Relaxed crystal structures

U2AsP (P2/m), relaxed in r2SCAN:
{"group": "P2/m", "cell": {"a": 4.209, "b": 4.012, "c": 5.814, "beta": 93.78}, "sites": [["U", "1a", 0, 0, 0], ["U", "1h", 0.5, 0.5, 0.5], ["As", "1c", 0, 0, 0.5], ["P", "1e", 0.5, 0.5, 0]]}

U3As4 (I-43d), relaxed in r2SCAN:
{"group": "I-43d", "cell": {"a": 8.608}, "sites": [["U", "12a", 0.375, 0, 0.25], ["As", "16c", 0.0792, 0.0792, 0.0792]]}

U4As3N4 (Amm2), relaxed in r2SCAN:
{"group": "Amm2", "cell": {"a": 7.881, "b": 3.889, "c": 12.588}, "sites": [["U", "2a", 0, 0, 0.105], ["U", "2b", 0.5, 0, 0.094], ["U", "4c", 0.2401, 0, 0.4181], ["N", "4c", 0.2484, 0, 1.0102], ["N", "2a", 0, 0, 0.5151], ["N", "2b", 0.5, 0, 0.4943], ["As", "2a", 0, 0, 0.7879], ["As", "4c", 0.3271, 0, 0.7435]]}

CuU2AsN2 (P63/mmc), relaxed in r2SCAN:
{"group": "P6_3/mmc", "cell": {"a": 3.865, "c": 15.662}, "sites": [["U", "4f", "1/3", "2/3", 0.0913], ["N", "4f", "1/3", "2/3", 0.9467], ["Cu", "2b", 0, 0, 0.25], ["As", "2d", "1/3", "2/3", 0.75]]}
